Relaxed structures from a DFT study of these cases:
- a 2-atom Ru cluster on Ta(110)
- a single Ru adatom on Ta(110)
- a 3-atom Ru cluster on Ta(110)
- a 4-atom Ru cluster on Ta(110)
- a 5-atom Ru cluster on Ta(110)
- a 6-atom Ru cluster on Ta(110)

They can include metastable forms and reference structures, such as a clean host or a free molecule. Learned potentials proposed many of the starting structures, and made any amorphous part.

A slab (Ru5Ta96, net moment 3.3 μB), relaxed in r2SCAN+rVV10 with the first 48 atoms held:
101
Lattice="11.4114 -8.0691 0 7.6076 10.7588 0 0 0 25.5" pbc="T T F"
Ta 7.608 -5.379 2
Ta 10.46 -5.379 2
Ta 3.804 -2.69 2
Ta 6.657 -2.69 2
Ta 9.51 -2.69 2
Ta 12.362 -2.69 2
Ta 0 0 2
Ta 2.853 0 2
Ta 5.706 0 2
Ta 8.559 0 2
Ta 11.411 0 2
Ta 14.264 0 2
Ta 1.902 2.69 2
Ta 4.755 2.69 2
Ta 7.608 2.69 2
Ta 10.46 2.69 2
Ta 13.313 2.69 2
Ta 16.166 2.69 2
Ta 3.804 5.379 2
Ta 6.657 5.379 2
Ta 9.51 5.379 2
Ta 12.362 5.379 2
Ta 5.706 8.069 2
Ta 8.559 8.069 2
Ta 9.51 -6.724 4.329
Ta 5.706 -4.035 4.329
Ta 8.559 -4.035 4.329
Ta 11.411 -4.035 4.329
Ta 1.902 -1.345 4.329
Ta 4.755 -1.345 4.329
Ta 7.608 -1.345 4.329
Ta 10.46 -1.345 4.329
Ta 13.313 -1.345 4.329
Ta 0.951 1.345 4.329
Ta 3.804 1.345 4.329
Ta 6.657 1.345 4.329
Ta 9.51 1.345 4.329
Ta 12.362 1.345 4.329
Ta 15.215 1.345 4.329
Ta 2.853 4.035 4.329
Ta 5.706 4.035 4.329
Ta 8.559 4.035 4.329
Ta 11.411 4.035 4.329
Ta 14.264 4.035 4.329
Ta 4.755 6.724 4.329
Ta 7.608 6.724 4.329
Ta 10.46 6.724 4.329
Ta 6.657 9.414 4.329
Ta 10.454 -5.406 6.636
Ta 3.8 -2.676 6.638
Ta 6.633 -2.704 6.636
Ta 9.504 -2.697 6.609
Ta 12.361 -2.689 6.635
Ta 0.015 0.001 6.638
Ta 8.56 -0.001 6.635
Ta 11.416 0.007 6.608
Ta 14.288 0.015 6.636
Ta 10.466 2.717 6.636
Ta 13.339 2.726 6.597
Ta 16.181 2.679 6.635
Ta 15.189 5.343 6.597
Ta 9.495 5.379 6.638
Ta 12.347 5.39 6.635
Ta 5.71 8.055 6.638
Ta 8.559 8.069 6.619
Ta 13.318 -5.368 6.679
Ta 15.206 -2.697 6.679
Ta 2.86 0.01 6.656
Ta 5.716 0.008 6.679
Ta 4.755 2.69 6.687
Ta 7.604 2.678 6.679
Ta 6.65 5.37 6.656
Ta 8.472 -4.154 8.809
Ta 12.447 1.466 8.809
Ta 11.39 -4.103 8.929
Ta 7.551 -1.389 8.929
Ta 4.7 -1.304 8.91
Ta 13.371 -1.302 8.929
Ta 1.008 1.306 8.911
Ta 15.289 1.329 8.91
Ta 3.809 1.351 8.931
Ta 9.532 1.414 8.928
Ta 5.701 4.028 8.93
Ta 14.264 4.034 8.884
Ta 17.157 3.971 8.91
Ta 8.502 4.073 8.911
Ta 11.371 4.098 8.91
Ta 4.81 6.684 8.911
Ta 10.454 6.729 8.88
Ta 13.24 6.741 8.91
Ta 7.627 6.751 8.873
Ta 6.664 9.409 8.88
Ta 9.491 9.388 8.873
Ta 14.26 -4.032 9.029
Ta 10.461 -1.345 8.986
Ta 6.662 1.341 9.03
Ru 9.378 -2.88 10.69
Ru 12.188 -2.566 10.724
Ru 8.734 -0.124 10.722
Ru 11.547 0.188 10.691
Ru 10.459 -1.345 12.269

A slab (Ru5Ta96), relaxed in RPBE with the first 48 atoms held:
101
Lattice="11.5673 -8.1793 0 7.7115 10.9058 0 0 0 25.8483" pbc="T T F"
Ta 7.712 -5.453 2.027
Ta 10.603 -5.452 2.027
Ta 3.856 -2.727 2.027
Ta 6.748 -2.727 2.027
Ta 9.64 -2.727 2.027
Ta 12.531 -2.727 2.027
Ta 0 0 2.027
Ta 2.892 0 2.027
Ta 5.784 0 2.027
Ta 8.676 0 2.027
Ta 11.567 0 2.027
Ta 14.459 0 2.027
Ta 1.928 2.727 2.027
Ta 4.82 2.727 2.027
Ta 7.712 2.727 2.027
Ta 10.603 2.727 2.027
Ta 13.495 2.727 2.027
Ta 16.387 2.727 2.027
Ta 3.856 5.452 2.027
Ta 6.748 5.452 2.027
Ta 9.64 5.452 2.027
Ta 12.531 5.452 2.027
Ta 5.784 8.179 2.027
Ta 8.676 8.179 2.027
Ta 9.64 -6.816 4.388
Ta 5.784 -4.09 4.388
Ta 8.676 -4.09 4.388
Ta 11.567 -4.09 4.388
Ta 1.928 -1.363 4.388
Ta 4.82 -1.363 4.388
Ta 7.712 -1.363 4.388
Ta 10.603 -1.363 4.388
Ta 13.495 -1.363 4.388
Ta 0.964 1.363 4.388
Ta 3.856 1.363 4.388
Ta 6.748 1.363 4.388
Ta 9.64 1.363 4.388
Ta 12.531 1.363 4.388
Ta 15.423 1.363 4.388
Ta 2.892 4.09 4.388
Ta 5.784 4.09 4.388
Ta 8.676 4.09 4.388
Ta 11.567 4.09 4.388
Ta 14.459 4.09 4.388
Ta 4.82 6.816 4.388
Ta 7.712 6.816 4.388
Ta 10.603 6.816 4.388
Ta 6.748 9.542 4.388
Ta 10.604 -5.455 6.744
Ta 7.733 -5.432 6.741
Ta 13.509 -5.427 6.7
Ta 6.758 -2.709 6.721
Ta 9.633 -2.729 6.736
Ta 12.531 -2.729 6.725
Ta 2.901 0.033 6.731
Ta 5.787 0 6.727
Ta 8.67 0 6.72
Ta 11.555 -0.032 6.701
Ta 4.826 2.73 6.728
Ta 7.7 2.713 6.718
Ta 10.588 2.697 6.734
Ta 13.494 2.73 6.696
Ta 19.271 2.725 6.692
Ta 6.735 5.427 6.721
Ta 9.642 5.445 6.711
Ta 3.858 5.458 6.744
Ta 12.54 5.467 6.71
Ta 8.673 8.173 6.694
Ta 3.864 -2.698 6.751
Ta 14.459 0.003 6.75
Ta 16.384 2.728 6.809
Ta 5.767 8.154 6.764
Ta 8.681 -4.087 9.037
Ta 11.532 -4.063 8.998
Ta 10.598 -1.362 8.993
Ta 13.524 -1.397 8.994
Ta 4.853 -1.348 9.034
Ta 7.734 -1.347 8.983
Ta 9.602 1.338 9.023
Ta 12.509 1.331 8.988
Ta 0.984 1.379 8.994
Ta 3.905 1.364 9.014
Ta 6.746 1.359 8.994
Ta 2.888 4.079 8.99
Ta 5.757 4.096 9.01
Ta 7.682 6.803 9.044
Ta 9.697 -6.805 9.124
Ta 5.795 -4.085 9.055
Ta 16.36 -1.36 9.057
Ta 1.933 -1.349 9.054
Ta 15.359 1.367 9.145
Ta 18.301 1.366 9.069
Ta 8.671 4.102 9.054
Ta 11.559 4.05 9.088
Ta 14.472 4.111 9.054
Ta 10.618 6.83 9.102
Ru 0.021 0.016 10.824
Ru 13.536 2.665 10.803
Ru 8.658 8.158 10.835
Ru 12.486 5.405 10.883
Ru 9.668 5.529 10.914

A slab (Ru5Ta96), relaxed in PBEsol with the first 48 atoms held:
101
Lattice="11.3674 -8.038 0 7.5783 10.7173 0 0 0 25.4016" pbc="T T F"
Ta 7.579 -5.358 1.992
Ta 10.42 -5.358 1.992
Ta 3.789 -2.68 1.992
Ta 6.631 -2.68 1.992
Ta 9.473 -2.68 1.992
Ta 12.314 -2.68 1.992
Ta 0 0 1.992
Ta 2.842 0 1.992
Ta 5.684 0 1.992
Ta 8.526 0 1.992
Ta 11.367 0 1.992
Ta 14.209 0 1.992
Ta 1.895 2.68 1.992
Ta 4.737 2.68 1.992
Ta 7.579 2.68 1.992
Ta 10.42 2.68 1.992
Ta 13.262 2.68 1.992
Ta 16.104 2.68 1.992
Ta 3.789 5.358 1.992
Ta 6.631 5.358 1.992
Ta 9.473 5.358 1.992
Ta 12.314 5.358 1.992
Ta 5.684 8.038 1.992
Ta 8.526 8.038 1.992
Ta 9.473 -6.698 4.312
Ta 5.684 -4.019 4.312
Ta 8.526 -4.019 4.312
Ta 11.367 -4.019 4.312
Ta 1.895 -1.34 4.312
Ta 4.737 -1.34 4.312
Ta 7.579 -1.34 4.312
Ta 10.42 -1.34 4.312
Ta 13.262 -1.34 4.312
Ta 0.947 1.34 4.312
Ta 3.789 1.34 4.312
Ta 6.631 1.34 4.312
Ta 9.473 1.34 4.312
Ta 12.314 1.34 4.312
Ta 15.156 1.34 4.312
Ta 2.842 4.019 4.312
Ta 5.684 4.019 4.312
Ta 8.526 4.019 4.312
Ta 11.367 4.019 4.312
Ta 14.209 4.019 4.312
Ta 4.737 6.698 4.312
Ta 7.579 6.698 4.312
Ta 10.42 6.698 4.312
Ta 6.631 9.378 4.312
Ta 10.417 -5.362 6.625
Ta 7.6 -5.341 6.625
Ta 13.275 -5.336 6.587
Ta 3.8 -2.652 6.63
Ta 6.64 -2.667 6.607
Ta 9.466 -2.68 6.616
Ta 12.315 -2.682 6.605
Ta 2.852 0.028 6.614
Ta 5.688 -0.001 6.607
Ta 8.521 0.001 6.601
Ta 11.358 -0.03 6.589
Ta 14.214 0.002 6.629
Ta 17.032 -0.023 6.645
Ta 4.743 2.682 6.608
Ta 7.568 2.669 6.604
Ta 10.407 2.654 6.613
Ta 13.264 2.68 6.58
Ta 18.936 2.678 6.576
Ta 6.618 5.337 6.605
Ta 3.792 5.362 6.623
Ta 9.476 5.352 6.592
Ta 12.325 5.371 6.594
Ta 8.523 8.032 6.575
Ta 16.101 2.68 6.69
Ta 11.331 -3.992 8.846
Ta 13.292 -1.371 8.842
Ta 7.599 -1.326 8.834
Ta 10.414 -1.339 8.848
Ta 6.631 1.334 8.847
Ta 12.29 1.304 8.841
Ta 0.97 1.356 8.844
Ta 2.84 4.009 8.842
Ta 5.696 -4.016 8.914
Ta 8.531 -4.015 8.889
Ta 1.908 -1.325 8.894
Ta 4.775 -1.329 8.886
Ta 16.075 -1.338 8.913
Ta 3.84 1.339 8.867
Ta 9.436 1.318 8.874
Ta 17.98 1.335 8.907
Ta 5.659 4.025 8.861
Ta 8.52 4.03 8.912
Ta 11.348 3.975 8.92
Ta 14.225 4.046 8.892
Ta 7.547 6.68 8.887
Ta 10.445 6.721 8.927
Ta 9.531 -6.689 8.977
Ta 15.089 1.345 8.992
Ru 0.044 -0.021 10.641
Ru 13.263 2.666 10.625
Ru 12.242 5.284 10.707
Ru 9.526 5.466 10.73
Ru 8.52 8.01 10.655

A slab (Ru5Ta96, net moment 1.5 μB), relaxed in RPBE with the first 48 atoms held:
101
Lattice="11.5673 -8.1793 0 7.7115 10.9058 0 0 0 25.8483" pbc="T T F"
Ta 7.712 -5.453 2.027
Ta 10.603 -5.452 2.027
Ta 3.856 -2.727 2.027
Ta 6.748 -2.727 2.027
Ta 9.64 -2.727 2.027
Ta 12.531 -2.727 2.027
Ta 0 0 2.027
Ta 2.892 0 2.027
Ta 5.784 0 2.027
Ta 8.676 0 2.027
Ta 11.567 0 2.027
Ta 14.459 0 2.027
Ta 1.928 2.727 2.027
Ta 4.82 2.727 2.027
Ta 7.712 2.727 2.027
Ta 10.603 2.727 2.027
Ta 13.495 2.727 2.027
Ta 16.387 2.727 2.027
Ta 3.856 5.452 2.027
Ta 6.748 5.452 2.027
Ta 9.64 5.452 2.027
Ta 12.531 5.452 2.027
Ta 5.784 8.179 2.027
Ta 8.676 8.179 2.027
Ta 9.64 -6.816 4.388
Ta 5.784 -4.09 4.388
Ta 8.676 -4.09 4.388
Ta 11.567 -4.09 4.388
Ta 1.928 -1.363 4.388
Ta 4.82 -1.363 4.388
Ta 7.712 -1.363 4.388
Ta 10.603 -1.363 4.388
Ta 13.495 -1.363 4.388
Ta 0.964 1.363 4.388
Ta 3.856 1.363 4.388
Ta 6.748 1.363 4.388
Ta 9.64 1.363 4.388
Ta 12.531 1.363 4.388
Ta 15.423 1.363 4.388
Ta 2.892 4.09 4.388
Ta 5.784 4.09 4.388
Ta 8.676 4.09 4.388
Ta 11.567 4.09 4.388
Ta 14.459 4.09 4.388
Ta 4.82 6.816 4.388
Ta 7.712 6.816 4.388
Ta 10.603 6.816 4.388
Ta 6.748 9.542 4.388
Ta 10.598 -5.482 6.725
Ta 9.618 -2.756 6.688
Ta 3.853 -2.712 6.727
Ta 6.722 -2.741 6.725
Ta 12.524 -2.721 6.729
Ta 0.014 0.002 6.727
Ta 2.901 0.012 6.75
Ta 8.683 -0.005 6.729
Ta 11.589 0.03 6.688
Ta 14.485 0.014 6.725
Ta 16.404 2.714 6.727
Ta 10.608 2.755 6.726
Ta 13.519 2.76 6.694
Ta 6.739 5.44 6.75
Ta 15.4 5.42 6.694
Ta 9.625 5.451 6.727
Ta 12.514 5.465 6.727
Ta 5.787 8.165 6.727
Ta 8.676 8.179 6.713
Ta 13.497 -5.439 6.773
Ta 15.41 -2.732 6.773
Ta 5.796 0.006 6.773
Ta 4.82 2.726 6.774
Ta 7.71 2.712 6.773
Ta 8.567 -4.243 8.974
Ta 11.536 -4.153 9.049
Ta 7.662 -1.414 9.049
Ta 10.604 -1.363 9.031
Ta 4.767 -1.32 9.015
Ta 13.545 -1.313 9.049
Ta 1.022 1.328 9.015
Ta 15.501 1.344 9.018
Ta 3.868 1.38 9.034
Ta 9.671 1.426 9.049
Ta 12.64 1.517 8.974
Ta 17.395 4.022 9.018
Ta 5.772 4.073 9.034
Ta 8.618 4.125 9.015
Ta 14.46 4.09 9
Ta 11.523 4.157 9.018
Ta 4.872 6.773 9.016
Ta 7.73 6.842 8.985
Ta 10.593 6.824 8.988
Ta 13.417 6.835 9.018
Ta 6.758 9.535 8.988
Ta 9.621 9.516 8.985
Ta 14.434 -4.072 9.144
Ta 6.772 1.346 9.143
Ru 9.572 -2.825 10.806
Ru 11.638 0.098 10.806
Ru 12.32 -2.578 10.871
Ru 8.889 -0.152 10.872
Ru 10.605 -1.364 12.513

A slab (Ru5Ta96), relaxed in PBEsol with the first 48 atoms held:
101
Lattice="11.3674 -8.038 0 7.5783 10.7173 0 0 0 25.4016" pbc="T T F"
Ta 7.579 -5.358 1.992
Ta 10.42 -5.358 1.992
Ta 3.789 -2.68 1.992
Ta 6.631 -2.68 1.992
Ta 9.473 -2.68 1.992
Ta 12.314 -2.68 1.992
Ta 0 0 1.992
Ta 2.842 0 1.992
Ta 5.684 0 1.992
Ta 8.526 0 1.992
Ta 11.367 0 1.992
Ta 14.209 0 1.992
Ta 1.895 2.68 1.992
Ta 4.737 2.68 1.992
Ta 7.579 2.68 1.992
Ta 10.42 2.68 1.992
Ta 13.262 2.68 1.992
Ta 16.104 2.68 1.992
Ta 3.789 5.358 1.992
Ta 6.631 5.358 1.992
Ta 9.473 5.358 1.992
Ta 12.314 5.358 1.992
Ta 5.684 8.038 1.992
Ta 8.526 8.038 1.992
Ta 9.473 -6.698 4.312
Ta 5.684 -4.019 4.312
Ta 8.526 -4.019 4.312
Ta 11.367 -4.019 4.312
Ta 1.895 -1.34 4.312
Ta 4.737 -1.34 4.312
Ta 7.579 -1.34 4.312
Ta 10.42 -1.34 4.312
Ta 13.262 -1.34 4.312
Ta 0.947 1.34 4.312
Ta 3.789 1.34 4.312
Ta 6.631 1.34 4.312
Ta 9.473 1.34 4.312
Ta 12.314 1.34 4.312
Ta 15.156 1.34 4.312
Ta 2.842 4.019 4.312
Ta 5.684 4.019 4.312
Ta 8.526 4.019 4.312
Ta 11.367 4.019 4.312
Ta 14.209 4.019 4.312
Ta 4.737 6.698 4.312
Ta 7.579 6.698 4.312
Ta 10.42 6.698 4.312
Ta 6.631 9.378 4.312
Ta 10.417 -5.389 6.607
Ta 3.786 -2.666 6.606
Ta 6.604 -2.692 6.606
Ta 9.45 -2.711 6.571
Ta 12.311 -2.676 6.61
Ta 0.014 0.001 6.606
Ta 2.85 0.011 6.627
Ta 8.53 -0.003 6.61
Ta 11.39 0.032 6.571
Ta 14.236 0.013 6.606
Ta 10.423 2.709 6.607
Ta 13.283 2.709 6.584
Ta 16.119 2.669 6.61
Ta 6.623 5.347 6.627
Ta 15.135 5.328 6.584
Ta 9.46 5.357 6.606
Ta 12.3 5.369 6.61
Ta 5.687 8.025 6.606
Ta 8.526 8.038 6.596
Ta 13.267 -5.345 6.655
Ta 15.146 -2.688 6.655
Ta 5.695 0.009 6.655
Ta 4.737 2.679 6.657
Ta 7.574 2.666 6.655
Ta 8.417 -4.172 8.829
Ta 12.423 1.493 8.829
Ta 7.595 6.723 8.836
Ta 10.41 6.706 8.834
Ta 6.641 9.37 8.834
Ta 9.456 9.354 8.836
Ta 11.335 -4.103 8.886
Ta 7.51 -1.399 8.885
Ta 4.678 -1.299 8.867
Ta 10.42 -1.339 8.858
Ta 13.331 -1.281 8.886
Ta 1.005 1.298 8.867
Ta 15.231 1.321 8.873
Ta 3.799 1.353 8.882
Ta 9.506 1.424 8.885
Ta 5.674 4.005 8.882
Ta 14.209 4.019 8.859
Ta 17.093 3.955 8.873
Ta 8.468 4.061 8.867
Ta 11.325 4.083 8.873
Ta 4.795 6.658 8.867
Ta 13.188 6.717 8.873
Ta 14.183 -4 8.993
Ta 6.657 1.321 8.993
Ru 9.411 -2.77 10.633
Ru 11.432 0.09 10.633
Ru 12.061 -2.5 10.668
Ru 8.779 -0.179 10.667
Ru 10.42 -1.339 12.312

A slab (Ru6Ta96), relaxed in r2SCAN+rVV10 with the first 48 atoms held:
102
Lattice="11.4114 -8.0691 0 7.6076 10.7588 0 0 0 25.5" pbc="T T F"
Ta 7.608 -5.379 2
Ta 10.46 -5.379 2
Ta 3.804 -2.69 2
Ta 6.657 -2.69 2
Ta 9.51 -2.69 2
Ta 12.362 -2.69 2
Ta 0 0 2
Ta 2.853 0 2
Ta 5.706 0 2
Ta 8.559 0 2
Ta 11.411 0 2
Ta 14.264 0 2
Ta 1.902 2.69 2
Ta 4.755 2.69 2
Ta 7.608 2.69 2
Ta 10.46 2.69 2
Ta 13.313 2.69 2
Ta 16.166 2.69 2
Ta 3.804 5.379 2
Ta 6.657 5.379 2
Ta 9.51 5.379 2
Ta 12.362 5.379 2
Ta 5.706 8.069 2
Ta 8.559 8.069 2
Ta 9.51 -6.724 4.329
Ta 5.706 -4.035 4.329
Ta 8.559 -4.035 4.329
Ta 11.411 -4.035 4.329
Ta 1.902 -1.345 4.329
Ta 4.755 -1.345 4.329
Ta 7.608 -1.345 4.329
Ta 10.46 -1.345 4.329
Ta 13.313 -1.345 4.329
Ta 0.951 1.345 4.329
Ta 3.804 1.345 4.329
Ta 6.657 1.345 4.329
Ta 9.51 1.345 4.329
Ta 12.362 1.345 4.329
Ta 15.215 1.345 4.329
Ta 2.853 4.035 4.329
Ta 5.706 4.035 4.329
Ta 8.559 4.035 4.329
Ta 11.411 4.035 4.329
Ta 14.264 4.035 4.329
Ta 4.755 6.724 4.329
Ta 7.608 6.724 4.329
Ta 10.46 6.724 4.329
Ta 6.657 9.414 4.329
Ta 7.618 -5.351 6.636
Ta 10.477 -5.356 6.616
Ta 2.842 -0.029 6.636
Ta 5.69 -0.017 6.641
Ta 8.538 -0.025 6.648
Ta 1.901 2.683 6.579
Ta 4.758 2.697 6.586
Ta 7.609 2.691 6.595
Ta 10.46 2.689 6.595
Ta 13.31 2.683 6.586
Ta 16.167 2.696 6.578
Ta 9.53 5.405 6.648
Ta 12.378 5.397 6.641
Ta 7.591 10.736 6.616
Ta 6.66 -2.689 6.655
Ta 9.519 -2.697 6.679
Ta 12.37 -2.697 6.687
Ta 11.379 -0.025 6.657
Ta 14.229 -0.026 6.658
Ta 17.109 0.008 6.688
Ta 3.839 5.406 6.658
Ta 6.688 5.404 6.657
Ta 8.549 8.077 6.679
Ta 11.408 8.068 6.655
Ta 9.495 -6.676 8.882
Ta 8.489 -4.014 8.935
Ta 14.243 -4.021 8.896
Ta 1.972 -1.365 8.935
Ta 4.82 -1.358 8.918
Ta 7.66 -1.38 8.941
Ta 0.965 1.297 8.882
Ta 3.808 1.339 8.936
Ta 6.676 1.326 8.947
Ta 9.533 1.331 8.945
Ta 12.381 1.325 8.929
Ta 15.236 1.332 8.896
Ta 8.534 4.048 8.945
Ta 14.259 4.04 8.936
Ta 5.687 4.055 8.929
Ta 11.391 4.054 8.947
Ta 13.248 6.738 8.918
Ta 10.408 6.76 8.941
Ta 11.385 -4.066 8.998
Ta 10.479 -1.369 8.969
Ta 13.3 -1.355 8.975
Ta 4.768 6.735 8.975
Ta 7.589 6.749 8.969
Ta 6.683 9.446 8.999
Ru 13.243 -5.338 10.644
Ru 16.236 2.65 10.644
Ru 4.769 2.702 10.696
Ru 7.606 2.693 10.718
Ru 10.462 2.685 10.718
Ru 13.299 2.677 10.696

A slab (Ru6Ta96), relaxed in r2SCAN+rVV10 with the first 48 atoms held:
102
Lattice="11.4114 -8.0691 0 7.6076 10.7588 0 0 0 25.5" pbc="T T F"
Ta 7.608 -5.379 2
Ta 10.46 -5.379 2
Ta 3.804 -2.69 2
Ta 6.657 -2.69 2
Ta 9.51 -2.69 2
Ta 12.362 -2.69 2
Ta 0 0 2
Ta 2.853 0 2
Ta 5.706 0 2
Ta 8.559 0 2
Ta 11.411 0 2
Ta 14.264 0 2
Ta 1.902 2.69 2
Ta 4.755 2.69 2
Ta 7.608 2.69 2
Ta 10.46 2.69 2
Ta 13.313 2.69 2
Ta 16.166 2.69 2
Ta 3.804 5.379 2
Ta 6.657 5.379 2
Ta 9.51 5.379 2
Ta 12.362 5.379 2
Ta 5.706 8.069 2
Ta 8.559 8.069 2
Ta 9.51 -6.724 4.329
Ta 5.706 -4.035 4.329
Ta 8.559 -4.035 4.329
Ta 11.411 -4.035 4.329
Ta 1.902 -1.345 4.329
Ta 4.755 -1.345 4.329
Ta 7.608 -1.345 4.329
Ta 10.46 -1.345 4.329
Ta 13.313 -1.345 4.329
Ta 0.951 1.345 4.329
Ta 3.804 1.345 4.329
Ta 6.657 1.345 4.329
Ta 9.51 1.345 4.329
Ta 12.362 1.345 4.329
Ta 15.215 1.345 4.329
Ta 2.853 4.035 4.329
Ta 5.706 4.035 4.329
Ta 8.559 4.035 4.329
Ta 11.411 4.035 4.329
Ta 14.264 4.035 4.329
Ta 4.755 6.724 4.329
Ta 7.608 6.724 4.329
Ta 10.46 6.724 4.329
Ta 6.657 9.414 4.329
Ta 7.615 -5.35 6.617
Ta 3.804 -2.69 6.649
Ta 6.663 -2.691 6.647
Ta 2.834 -0.027 6.625
Ta 5.686 -0.016 6.649
Ta 14.25 -0.005 6.603
Ta 1.903 2.688 6.575
Ta 4.756 2.69 6.602
Ta 7.608 2.694 6.6
Ta 10.464 2.689 6.603
Ta 13.319 2.696 6.597
Ta 16.19 2.725 6.627
Ta 9.53 5.399 6.644
Ta 12.38 5.408 6.624
Ta 7.594 10.721 6.61
Ta 10.458 -5.379 6.652
Ta 9.515 -2.698 6.673
Ta 12.352 -2.721 6.655
Ta 8.533 -0.025 6.658
Ta 11.386 -0.018 6.684
Ta 17.105 0.002 6.676
Ta 3.828 5.401 6.67
Ta 6.683 5.405 6.675
Ta 8.556 8.061 6.655
Ta 9.503 -6.7 8.946
Ta 12.343 -6.744 8.851
Ta 8.522 -4.042 8.91
Ta 1.948 -1.357 8.908
Ta 4.81 -1.381 8.931
Ta 7.644 -1.393 8.939
Ta 13.268 -1.336 8.901
Ta 3.798 1.318 8.941
Ta 6.675 1.324 8.949
Ta 9.529 1.339 8.942
Ta 15.248 1.389 8.886
Ta 2.85 4.016 8.913
Ta 8.545 4.057 8.946
Ta 11.412 4.082 8.932
Ta 14.271 4.057 8.915
Ta 13.269 6.732 8.92
Ta 10.416 6.767 8.929
Ta 6.708 9.381 8.905
Ta 11.383 -4.053 9
Ta 10.432 -1.372 8.993
Ta 16.123 -1.29 9.042
Ta 12.383 1.355 8.985
Ta 5.696 4.043 8.959
Ta 7.588 6.748 8.975
Ru 13.226 -5.361 10.636
Ru 14.319 0.014 10.652
Ru 4.783 2.662 10.711
Ru 7.626 2.691 10.716
Ru 10.46 2.728 10.706
Ru 13.294 2.711 10.742

A slab (Ru6Ta96, net moment 3.5 μB), relaxed in r2SCAN+rVV10 with the first 48 atoms held:
102
Lattice="11.4114 -8.0691 0 7.6076 10.7588 0 0 0 25.5" pbc="T T F"
Ta 7.608 -5.379 2
Ta 10.46 -5.379 2
Ta 3.804 -2.69 2
Ta 6.657 -2.69 2
Ta 9.51 -2.69 2
Ta 12.362 -2.69 2
Ta 0 0 2
Ta 2.853 0 2
Ta 5.706 0 2
Ta 8.559 0 2
Ta 11.411 0 2
Ta 14.264 0 2
Ta 1.902 2.69 2
Ta 4.755 2.69 2
Ta 7.608 2.69 2
Ta 10.46 2.69 2
Ta 13.313 2.69 2
Ta 16.166 2.69 2
Ta 3.804 5.379 2
Ta 6.657 5.379 2
Ta 9.51 5.379 2
Ta 12.362 5.379 2
Ta 5.706 8.069 2
Ta 8.559 8.069 2
Ta 9.51 -6.724 4.329
Ta 5.706 -4.035 4.329
Ta 8.559 -4.035 4.329
Ta 11.411 -4.035 4.329
Ta 1.902 -1.345 4.329
Ta 4.755 -1.345 4.329
Ta 7.608 -1.345 4.329
Ta 10.46 -1.345 4.329
Ta 13.313 -1.345 4.329
Ta 0.951 1.345 4.329
Ta 3.804 1.345 4.329
Ta 6.657 1.345 4.329
Ta 9.51 1.345 4.329
Ta 12.362 1.345 4.329
Ta 15.215 1.345 4.329
Ta 2.853 4.035 4.329
Ta 5.706 4.035 4.329
Ta 8.559 4.035 4.329
Ta 11.411 4.035 4.329
Ta 14.264 4.035 4.329
Ta 4.755 6.724 4.329
Ta 7.608 6.724 4.329
Ta 10.46 6.724 4.329
Ta 6.657 9.414 4.329
Ta 10.462 -5.397 6.647
Ta 13.296 -5.399 6.641
Ta 3.797 -2.677 6.628
Ta 6.632 -2.698 6.644
Ta 9.492 -2.715 6.586
Ta 15.211 -2.691 6.604
Ta 0.014 0.004 6.638
Ta 8.562 -0.001 6.642
Ta 11.435 0.02 6.606
Ta 10.458 2.708 6.647
Ta 13.341 2.727 6.599
Ta 16.19 2.685 6.631
Ta 15.191 5.343 6.59
Ta 9.496 5.372 6.643
Ta 12.344 5.39 6.632
Ta 5.727 8.086 6.618
Ta 8.558 8.064 6.625
Ta 12.35 -2.687 6.655
Ta 2.863 0.009 6.655
Ta 5.715 0.002 6.68
Ta 14.291 0.015 6.659
Ta 4.753 2.687 6.688
Ta 7.599 2.683 6.7
Ta 6.651 5.367 6.663
Ta 8.444 -4.186 8.82
Ta 12.45 1.517 8.836
Ta 10.445 -1.369 8.891
Ta 4.7 -1.314 8.9
Ta 1 1.308 8.925
Ta 3.838 1.322 8.947
Ta 15.28 1.375 8.924
Ta 2.854 3.996 8.93
Ta 8.521 4.049 8.939
Ta 14.271 4.039 8.894
Ta 17.176 3.976 8.913
Ta 11.365 4.112 8.906
Ta 4.785 6.736 8.88
Ta 7.65 6.706 8.893
Ta 10.454 6.736 8.879
Ta 13.235 6.737 8.915
Ta 6.675 9.409 8.887
Ta 9.487 9.391 8.873
Ta 11.399 -4.064 9.018
Ta 7.569 -1.383 8.952
Ta 13.345 -1.293 9.012
Ta 6.675 1.331 9.037
Ta 9.519 1.375 8.955
Ta 5.685 4.041 9.006
Ru 9.45 -2.864 10.631
Ru 11.52 0.054 10.622
Ru 15.126 -2.646 10.667
Ru 8.785 -0.178 10.781
Ru 12.342 -2.594 10.883
Ru 10.558 -1.465 12.314
